Relaxed structures: C2/m Ga2O3(100) on I4/mmm Ba2ZrO4(001)

2 cells of Ga2O3(100) on 2 of Ba2ZrO4(001), with [010] along [1-10]; the film is strained by +1.8% and −2.7% in the plane and +0.6% along its normal. The learned potential PET-MAD placed the film on the substrate, for up to three pairs of terminations. DFT then relaxed up to 6 Å on each side of the interface, with the rest of the substrate held and the rest of the film rigid, and the same atoms of each slab alone.

The interface (12 Ba, 32 Ga, 72 O and 6 Zr atoms), relaxed in r2SCAN+rVV10:
122
Lattice="4.1816 4.1816 0 -4.1816 4.1816 0 0 0 56" pbc="T T F"
O -0.012 4.186 7.042
O 4.17 4.186 7.042
Ba -2.087 2.093 7.16
Ba -2.087 6.275 7.16
Zr -0.003 0.002 9.106
O -0.007 2.093 9.112
O -2.095 4.179 9.109
Zr -0.003 4.184 9.106
O 2.086 4.179 9.109
O -0.007 6.275 9.112
Ba 2.088 2.091 11.115
Ba 2.088 6.273 11.115
O -0.005 0.008 11.256
O -0.005 4.19 11.256
O -2.091 2.091 13.719
O 2.091 2.091 13.719
Ba 0 0 13.855
Ba 0 4.182 13.855
Zr -2.091 2.091 15.838
O 0 2.091 15.838
Zr 2.091 2.091 15.838
O -2.091 4.182 15.838
O 2.091 4.182 15.838
O 0 6.272 15.838
Ba 0 0 17.82
Ba 0 4.182 17.82
O -2.091 2.091 17.956
O 2.091 2.091 17.956
O -0.007 8.338 20.396
O 0.041 4.198 20.46
Ba -2.086 6.274 20.575
Ba 2.081 6.267 20.556
O 0 2.106 22.537
O -2.066 4.169 22.52
Zr -0.001 4.177 22.529
O 2.076 4.176 22.594
Zr 4.173 4.181 22.577
O -0.003 6.249 22.58
O -4.074 4.206 24.541
Ba 2.056 6.305 24.456
Ba 2.049 2.058 24.624
O -0.004 4.143 24.807
Ga 0.015 4.147 26.759
O -1.977 3.984 26.944
O 2.025 4.288 26.944
O 0.18 6.144 26.931
O -0.124 2.14 26.956
Ga 2.123 6.222 27.431
Ga -3.119 5.168 27.872
Ga -1.005 7.282 27.867
O -2.051 6.216 28.925
O 0.002 4.166 29.032
O 0.033 8.31 28.961
O 2.087 6.258 29.234
Ga -0.967 3.145 30.18
Ga 1.021 5.132 30.184
Ga 2.059 2.104 30.894
Ga 4.136 4.207 30.911
O 0.144 1.943 31.014
O 2.219 4.019 31.021
O -2.172 4.254 31.089
O -0.093 6.332 31.092
O -1.986 6.161 32.912
O 0.105 8.252 32.912
O -0.102 4.25 33.002
O 1.989 6.341 33.002
Ga -2.028 4.084 33.087
Ga 0.063 6.175 33.087
Ga 1.054 3.11 33.877
Ga 3.144 5.201 33.877
O 0.04 2.033 34.954
O 2.131 4.124 34.954
O -2.12 4.187 35.018
O -0.03 6.278 35.018
Ga -1.045 5.203 36.096
Ga 1.045 7.294 36.096
Ga -0.055 2.137 36.885
Ga 2.036 4.228 36.885
O 0.111 4.062 36.97
O 2.202 6.153 36.97
O 1.996 2.153 37.059
O 4.087 4.244 37.059
O 0.1 1.984 38.888
O 2.191 4.075 38.888
O -2.197 4.254 38.977
O -0.106 6.345 38.977
Ga -2.032 6.179 39.062
Ga 0.059 8.27 39.062
Ga -1.041 3.114 39.852
Ga 1.049 5.205 39.852
O 0.036 4.128 40.929
O 2.127 6.219 40.929
O 2.057 2.101 40.993
O 4.148 4.191 40.993
Ga -3.14 5.207 42.072
Ga -1.05 7.298 42.072
O -1.984 4.066 42.946
Ga -0.059 4.232 42.86
O 0.107 6.157 42.946
Ga 2.032 6.323 42.86
O -0.099 2.157 43.035
O 1.992 4.248 43.035
O 1.956 2.204 44.923
O 0.092 4.07 44.854
O 4.047 4.295 44.923
O 2.183 6.161 44.854
Ga 0.04 2.028 45.068
Ga 2.131 4.119 45.068
Ga -1.069 5.227 45.739
Ga 1.022 7.318 45.739
O -2.086 4.153 46.794
O 0.005 6.244 46.794
O -0.033 2.1 47.018
O 2.058 4.191 47.018
Ga 1.02 3.138 48.118
Ga 3.111 5.229 48.118
Ga -2.111 4.176 48.687
Ga -0.02 6.267 48.687
O -0.165 4.321 48.974
O -1.97 6.128 48.953
O 1.926 6.412 48.974
O 0.121 8.219 48.953

The strained slab of C2/m Ga2O3(100) alone (32 Ga and 48 O atoms), relaxed in r2SCAN+rVV10:
80
Lattice="4.1816 4.1816 0 -4.1816 4.1816 0 0 0 35.84" pbc="T T F"
O -1.92 3.997 6.935
O 0.171 6.087 6.935
O -0.114 2.19 6.957
O 1.977 4.281 6.957
Ga 0.026 4.141 7.213
Ga 2.117 6.232 7.213
Ga -3.104 5.18 7.789
Ga -1.013 7.271 7.789
O -2.05 6.217 8.886
O 0.04 8.308 8.886
O 0.007 4.161 9.103
O 2.098 6.252 9.103
Ga -1.011 3.089 10.159
Ga 1.079 5.18 10.158
Ga 2.06 2.107 10.836
Ga 4.151 4.198 10.836
O 0.146 1.931 10.971
O 2.236 4.022 10.971
O -2.174 4.248 11.04
O -0.083 6.339 11.039
O -0.099 4.249 12.95
O -1.984 6.16 12.86
O 1.991 6.339 12.95
O 0.107 8.25 12.86
Ga -2.025 4.082 13.035
Ga 0.066 6.173 13.035
Ga 1.056 3.108 13.824
Ga 3.147 5.199 13.824
O 0.043 2.031 14.902
O 2.134 4.122 14.902
O -2.118 4.186 14.966
O -0.027 6.277 14.966
Ga -1.043 5.201 16.044
Ga 1.048 7.292 16.044
Ga -0.052 2.135 16.833
Ga 2.039 4.226 16.833
O 0.114 4.06 16.918
O 2.205 6.151 16.918
O 1.998 2.152 17.007
O 4.089 4.242 17.007
O 0.103 1.982 18.835
O 2.194 4.073 18.835
O -2.195 4.253 18.925
O -0.104 6.344 18.925
Ga -2.029 6.177 19.01
Ga 0.061 8.268 19.01
Ga -1.039 3.112 19.799
Ga 1.052 5.203 19.799
O 2.059 2.099 20.941
O 0.039 4.126 20.877
O 4.15 4.19 20.941
O 2.13 6.217 20.877
Ga -3.138 5.206 22.019
Ga -1.047 7.296 22.019
Ga -0.056 4.23 22.808
Ga 2.035 6.321 22.808
O -1.981 4.064 22.893
O 0.11 6.155 22.893
O -0.097 2.156 22.982
O 1.994 4.247 22.982
O 0.095 4.069 24.802
O 2.186 6.16 24.802
O 1.958 2.203 24.871
O 4.049 4.293 24.871
Ga 0.043 2.026 25.016
Ga 2.134 4.117 25.016
Ga -1.066 5.226 25.687
Ga 1.025 7.317 25.687
O -2.083 4.152 26.742
O 0.008 6.243 26.742
O -0.03 2.099 26.965
O 2.06 4.189 26.965
Ga 1.022 3.136 28.065
Ga 3.113 5.227 28.065
Ga -2.108 4.175 28.634
Ga -0.018 6.266 28.634
O -0.162 4.32 28.922
O -1.968 6.126 28.901
O 1.929 6.41 28.922
O 0.123 8.217 28.901
